Relaxed crystal structures

KVO2 (I-42d), relaxed in r2SCAN+U:
{"group": "I-42d", "cell": {"a": 5.795, "c": 7.463}, "sites": [["V", "4a", 0, 0, 0], ["K", "4b", 0, 0, 0.5], ["O", "8d", 0.1374, 0.25, 0.125]]}

KNaV2O6 (C2/c), relaxed in r2SCAN+U:
{"group": "C2/c", "cell": {"a": 10.585, "b": 10.001, "c": 5.797, "beta": 104.47}, "sites": [["Na", "4e", 0, 0.9057, 0.25], ["K", "4e", 0, 0.3037, 0.25], ["V", "8f", 0.2859, 0.086, 0.2213], ["O", "8f", 0.1254, 0.0863, 0.1497], ["O", "8f", 0.3437, 0.2372, 0.2845], ["O", "8f", 0.3469, 0.0145, -0.0157]]}

K2V5O10 (C2/m), relaxed in r2SCAN+U:
{"group": "C2/m", "cell": {"a": 13.468, "b": 3.043, "c": 9.744, "beta": 87.4}, "sites": [["V", "2a", 0, 0, 0], ["V", "4i", 0.5061, 0, 0.2602], ["V", "4i", 0.1538, 0, 0.5006], ["O", "4i", 0.0793, 0, 0.1524], ["O", "4i", 0.4265, 0, 0.0925], ["O", "4i", 0.0625, 0, 0.6455], ["O", "4i", 0.6069, 0, 0.3978], ["O", "4i", 0.2769, 0, 0.4014], ["K", "4i", 0.7574, 0, 0.1835]]}

KV3O5 (P21), relaxed in r2SCAN+U:
{"group": "P2_1", "cell": {"a": 8.313, "b": 3.076, "c": 8.818, "beta": 107.34}, "sites": [["K", "2a", 0.192, 0, 0.1686], ["V", "2a", 0.106, 0.4978, 0.6424], ["V", "2a", 0.3705, 0.0276, 0.8832], ["V", "2a", 0.3771, 0.0219, 0.5492], ["O", "2a", 0.1152, 0.0291, 0.7921], ["O", "2a", 0.1284, 0.9999, 0.4881], ["O", "2a", 0.3612, 0.5381, 0.7123], ["O", "2a", 0.3794, 0.4985, 0.4044], ["O", "2a", 0.3803, 0.5048, 0.0292]]}

KV3O5 (P-1), relaxed in r2SCAN+U:
{"group": "P-1", "cell": {"a": 2.998, "b": 8.451, "c": 8.987, "alpha": 105.1, "beta": 99.57, "gamma": 99.41}, "sites": [["K", "2i", 0.0688, 0.8198, 0.3172], ["V", "1a", 0, 0, 0], ["V", "1h", 0.5, 0.5, 0.5], ["V", "2i", 0.2396, 0.5724, 0.8963], ["V", "2i", 0.2584, 0.7816, 0.7143], ["O", "2i", 0.0909, 0.5285, 0.657], ["O", "2i", 0.1694, 0.2528, 0.119], ["O", "2i", 0.3496, 0.2381, 0.4375], ["O", "2i", 0.357, 0.5908, 0.1183], ["O", "2i", 0.4148, 0.0095, 0.8479]]}

KV3O5 (P1), relaxed in r2SCAN+U:
{"group": "P1", "cell": {"a": 3.017, "b": 7.89, "c": 9.801, "alpha": 106.39, "beta": 98.84, "gamma": 100.27}, "sites": [["K", "1a", 0, 0, 0], ["K", "1a", 0.1209, 0.6128, 0.6296], ["V", "1a", 0.0281, 0.3046, 0.8134], ["V", "1a", 0.2794, 0.0276, 0.5862], ["V", "1a", 0.3059, 0.4066, 0.2356], ["V", "1a", 0.5369, 0.8081, 0.3143], ["V", "1a", 0.7707, 0.5815, 0.04], ["V", "1a", 0.7907, 0.209, 0.3936], ["O", "1a", 0.1693, 0.0031, 0.3621], ["O", "1a", 0.1741, 0.4008, 0.0304], ["O", "1a", 0.4064, 0.7644, 0.1007], ["O", "1a", 0.4128, 0.3867, 0.4295], ["O", "1a", 0.433, 0.1186, 0.7963], ["O", "1a", 0.6305, 0.49, 0.8303], ["O", "1a", 0.6913, 0.8457, 0.529], ["O", "1a", 0.7214, 0.2275, 0.1989], ["O", "1a", 0.8629, 0.2101, 0.5972], ["O", "1a", 0.9011, 0.6108, 0.2658]]}

KV3O5 (P-1), relaxed in r2SCAN+U:
{"group": "P-1", "cell": {"a": 3.036, "b": 7.506, "c": 10.161, "alpha": 107.88, "beta": 90.36, "gamma": 101.65}, "sites": [["K", "2i", 0.2235, 0.4708, 0.1725], ["V", "1a", 0, 0, 0], ["V", "1b", 0, 0, 0.5], ["V", "2i", 0.3418, 0.6703, 0.5086], ["V", "2i", 0.4633, 0.9746, 0.2353], ["O", "2i", 0.0504, 0.1545, 0.372], ["O", "2i", 0.0826, 0.1727, 0.8739], ["O", "2i", 0.2493, 0.4804, 0.6021], ["O", "2i", 0.4328, 0.8602, 0.8795], ["O", "2i", 0.4335, 0.8427, 0.3876]]}

KV3O5 (P1), relaxed in r2SCAN+U:
{"group": "P1", "cell": {"a": 3.03, "b": 7.043, "c": 10.288, "alpha": 79.16, "beta": 89.72, "gamma": 89.58}, "sites": [["K", "1a", 0, 0, 0], ["K", "1a", 0.4931, 0.9393, 0.6513], ["V", "1a", 0.0046, 0.4192, 0.4649], ["V", "1a", 0.0084, 0.4964, 0.9408], ["V", "1a", 0.0195, 0.1423, 0.286], ["V", "1a", 0.4946, 0.4421, 0.7094], ["V", "1a", 0.5148, 0.5234, 0.1851], ["V", "1a", 0.5145, 0.7968, 0.3651], ["O", "1a", 0.0088, 0.6129, 0.7545], ["O", "1a", 0.0105, 0.3639, 0.1359], ["O", "1a", 0.0362, 0.64, 0.286], ["O", "1a", 0.4926, 0.5765, 0.5157], ["O", "1a", 0.4967, 0.3246, 0.895], ["O", "1a", 0.4988, 0.0081, 0.2141], ["O", "1a", 0.5144, 0.6575, 0.0058], ["O", "1a", 0.5368, 0.3026, 0.3625], ["O", "1a", 0.9823, 0.2799, 0.6426], ["O", "1a", 0.9917, 0.9304, 0.4373]]}

KBiV2O6 (I4mm), relaxed in r2SCAN+U:
{"group": "I4mm", "cell": {"a": 5.352, "c": 9.403}, "sites": [["K", "2a", 0, 0, 0.03], ["Bi", "2a", 0, 0, 0.4627], ["V", "4b", 0, 0.5, 0.2709], ["O", "4b", 0, 0.5, 0.0962], ["O", "8c", 0.2408, 0.2408, 0.3312]]}

KV3O5 (P21), relaxed in r2SCAN+U:
{"group": "P2_1", "cell": {"a": 7.268, "b": 3.059, "c": 10.139, "beta": 109.11}, "sites": [["K", "2a", 0.0366, 0, 0.3344], ["V", "2a", 0.1741, 0.0101, 0.0647], ["V", "2a", 0.4367, 0.5454, 0.8549], ["V", "2a", 0.4757, 0.9992, 0.6164], ["O", "2a", 0.0325, 0.4851, 0.1147], ["O", "2a", 0.3016, 0.0147, 0.7416], ["O", "2a", 0.3416, 0.5182, 0.4933], ["O", "2a", 0.3523, 0.5211, 0.0224], ["O", "2a", 0.3827, 0.9928, 0.2534]]}

KV3O5 (P21), relaxed in r2SCAN+U:
{"group": "P2_1", "cell": {"a": 7.713, "b": 3.061, "c": 9.599, "beta": 109.48}, "sites": [["K", "2a", 0.1999, 0, 0.1574], ["V", "2a", 0.0962, 0.0184, 0.6419], ["V", "2a", 0.3525, 0.0132, 0.5182], ["V", "2a", 0.3684, 0.5252, 0.8809], ["O", "2a", 0.0782, 0.999, 0.4161], ["O", "2a", 0.1734, 0.0454, 0.8522], ["O", "2a", 0.2903, 0.5347, 0.6526], ["O", "2a", 0.3817, 0.4914, 0.3955], ["O", "2a", 0.4524, 0.5069, 0.095]]}
